Relaxed structures from a DFT study of perovskite SrTiO3 with 1 Ga for Ti and 1 Nb for Ti in 8 formula units; lowest arrangement found, stress-free

They can include metastable forms, forms that only their symmetry keeps from distorting, and reference structures, such as a clean host or a free molecule. Many lattices were held, and may come from another functional. Learned potentials proposed many of the starting structures, and made any amorphous part.

A crystal, started in the perovskite structure (GaNbSr8Ti6O24), loosely relaxed in PBEsol with the lattice free:
{"group": "R3", "cell": {"a": 11.048, "c": 13.5}, "sites": [["Ga", "3a", 0, 0, 0.7514], ["Nb", "3a", 0, 0, 0.2519], ["O", "9b", 0.0042, 0.2368, 0.4933], ["O", "9b", 0.0071, 0.2688, 0.9937], ["O", "9b", 0.0575, 0.1656, 0.1648], ["O", "9b", 0.0734, 0.6745, 0.1719], ["O", "9b", 0.0793, 0.9104, 0.6659], ["O", "9b", 0.1002, 0.6715, 0.6724], ["O", "9b", 0.1668, 0.1083, 0.3328], ["O", "9b", 0.1698, 0.0794, 0.8347], ["Sr", "3a", 0, 0, 0.509], ["Sr", "3a", 0, 0, 0.9974], ["Sr", "9b", 0.0123, 0.5074, 0.5016], ["Sr", "9b", 0.1726, 0.8272, 0.3388], ["Ti", "9b", 0.1673, 0.3366, 0.5882], ["Ti", "9b", 0.1675, 0.3353, 0.0883]]}

A crystal, started in the perovskite structure (1 Ga, 1 Nb, 24 O, 8 Sr and 6 Ti atoms), loosely relaxed in PBEsol with the lattice free:
40
Lattice="7.8256 0.0078 0.0006 0.0078 7.8243 0.0008 0.0006 0.0008 7.7701" pbc="T T T"
O 1.899 1.719 0.009
O 5.676 5.824 0.006
O 2.221 6.09 0.007
O 1.985 3.92 1.715
O 0.018 5.871 1.716
Ti 1.952 1.975 1.916
O 3.875 1.951 1.891
Ga 5.866 1.979 1.947
Nb 1.958 5.888 1.944
Ti 5.862 5.892 1.932
O 5.889 7.805 1.891
O 0.039 1.983 2.014
O 5.864 3.969 2.015
O 3.924 5.891 2.194
O 1.943 7.825 2.197
Sr 3.957 0.107 3.892
Sr 7.756 0.1 3.895
O 5.815 1.915 3.92
O 2.022 2.172 3.906
Sr 3.955 3.883 3.886
Sr 7.732 3.863 3.884
O 1.759 5.618 3.899
O 6.123 5.944 3.902
O 3.942 5.861 5.612
O 1.974 7.8 5.615
O 0.016 1.955 5.779
Ti 1.942 2.038 5.819
Ti 5.853 1.993 5.832
O 5.894 3.929 5.775
Ti 1.903 5.94 5.827
Ti 5.814 5.904 5.802
O 3.917 1.956 5.899
O 5.889 7.829 5.894
O 1.981 3.904 6.071
O 0.044 5.874 6.061
Sr 3.986 0.111 7.761
Sr 7.748 0.085 7.758
O 5.931 2.031 7.751
Sr 3.967 3.889 7.759
Sr 7.743 3.884 7.761

A crystal, started in the perovskite structure (1 Ga, 1 Nb, 24 O, 8 Sr and 6 Ti atoms), relaxed in PBEsol with the lattice free:
40
Lattice="7.788 -0.0023 -0.0007 -0.0023 7.8422 0.0025 -0.0007 0.0025 7.7872" pbc="T T T"
Sr 3.912 3.976 0.021
Sr 7.782 3.983 0.015
O 1.852 5.926 0.024
Sr 3.919 7.752 0.023
Sr 7.778 7.757 0.011
O 0.051 1.95 1.634
O 3.929 5.872 1.829
O 5.863 0.007 1.904
Ti 1.904 1.93 1.936
O 1.969 3.91 1.89
O 5.896 3.926 1.94
Ti 1.949 5.849 1.942
O 2 0.024 1.976
Ti 5.812 1.934 2.008
Ti 5.846 5.854 1.952
O 0.015 5.903 2.05
O 3.94 1.983 2.205
O 6.164 1.948 3.86
O 1.683 2.008 3.867
Sr 3.905 3.974 3.886
Sr 7.777 3.979 3.892
O 2.08 5.844 3.855
O 5.748 5.905 3.869
Sr 3.902 7.749 3.881
Sr 7.781 7.755 3.892
O 3.927 1.927 5.509
O 7.773 5.848 5.718
O 1.929 0.015 5.784
O 5.897 0.024 5.833
Nb 1.962 1.958 5.84
O 5.823 3.91 5.792
Ti 5.851 5.848 5.844
Ga 1.96 5.88 5.838
Ti 5.837 1.931 5.888
O 2.012 3.909 5.872
O 3.942 5.923 5.945
O 0.017 2.002 6.114
O 5.592 1.984 7.747
O 2.287 1.921 7.778
O 5.969 5.87 7.783

A crystal, started in the perovskite structure (1 Ga, 1 Nb, 24 O, 8 Sr and 6 Ti atoms), relaxed in r2SCAN+rVV10 with the lattice free:
40
Lattice="7.8015 -0.0001 -0.0011 -0.0001 7.8436 -0.0001 -0.0011 -0.0001 7.8011" pbc="T T T"
Sr 3.923 3.986 0.015
Sr 7.799 3.988 0.006
O 1.891 5.884 0.02
Sr 3.923 7.762 0.015
Sr 7.798 7.762 0.007
O 0.05 1.958 1.664
O 1.986 0.016 1.941
O 5.885 0 1.925
Ti 1.912 1.947 1.938
O 1.984 3.905 1.933
O 5.887 3.921 1.928
Ti 1.957 5.867 1.944
O 3.936 5.88 1.863
Ti 5.824 1.948 2.005
O 0.016 5.883 2.019
Ti 5.861 5.87 1.95
O 3.945 1.961 2.185
O 1.709 1.962 3.875
O 6.146 1.958 3.868
Sr 3.914 3.987 3.888
Sr 7.8 3.986 3.895
O 2.049 5.877 3.864
O 5.792 5.883 3.875
Sr 3.914 7.762 3.887
Sr 7.8 7.763 3.895
O 3.933 1.957 5.548
O 1.971 0.008 5.835
O 5.871 0.016 5.827
Nb 1.966 1.957 5.848
O 1.974 3.908 5.843
O 5.868 3.905 5.823
Ga 1.966 5.879 5.846
Ti 5.864 5.867 5.85
O 7.791 5.879 5.761
Ti 5.852 1.946 5.893
O 3.946 5.882 5.92
O 0.016 1.96 6.1
O 2.262 1.954 7.793
O 5.625 1.962 7.761
O 5.947 5.879 7.795

A crystal, started in the perovskite structure (1 Ga, 1 Nb, 24 O, 8 Sr and 6 Ti atoms), relaxed in LDA with the lattice free:
40
Lattice="7.7075 -0.0011 -0.0001 -0.0011 7.778 0.0016 -0.0001 0.0016 7.7073" pbc="T T T"
Sr -0.001 3.959 0.011
Sr 3.88 3.956 0.013
O 1.815 5.839 0.021
Sr 3.881 7.698 0.014
Sr 7.705 7.7 0.009
O 0.038 1.936 1.602
O 3.885 5.825 1.795
O 1.963 0.013 1.925
Ti 1.905 1.938 1.914
O 1.952 3.868 1.905
O 5.817 3.884 1.913
Ti 1.938 5.827 1.921
Ti 5.794 5.826 1.924
O 5.805 7.774 1.906
Ti 5.768 1.937 1.965
O 0.012 5.835 2.046
O 3.887 1.946 2.211
O 6.115 1.937 3.832
O 1.63 1.951 3.829
Sr 3.873 3.956 3.837
Sr 7.705 3.956 3.844
O 2.073 5.82 3.819
O 5.672 5.834 3.834
Sr -0.001 7.701 3.845
Sr 3.872 7.697 3.836
O 3.887 1.928 5.431
O 7.696 5.817 5.644
O 1.934 0.005 5.76
O 5.812 0.013 5.764
Nb 1.945 1.941 5.776
Ti 5.786 1.939 5.808
O 1.962 3.877 5.781
O 5.786 3.869 5.755
Ga 1.942 5.83 5.776
Ti 5.794 5.827 5.777
O 3.898 5.843 5.903
O 0.011 1.954 6.086
O 2.286 1.932 7.705
O 5.506 1.945 7.68
O 5.923 5.826 7.706
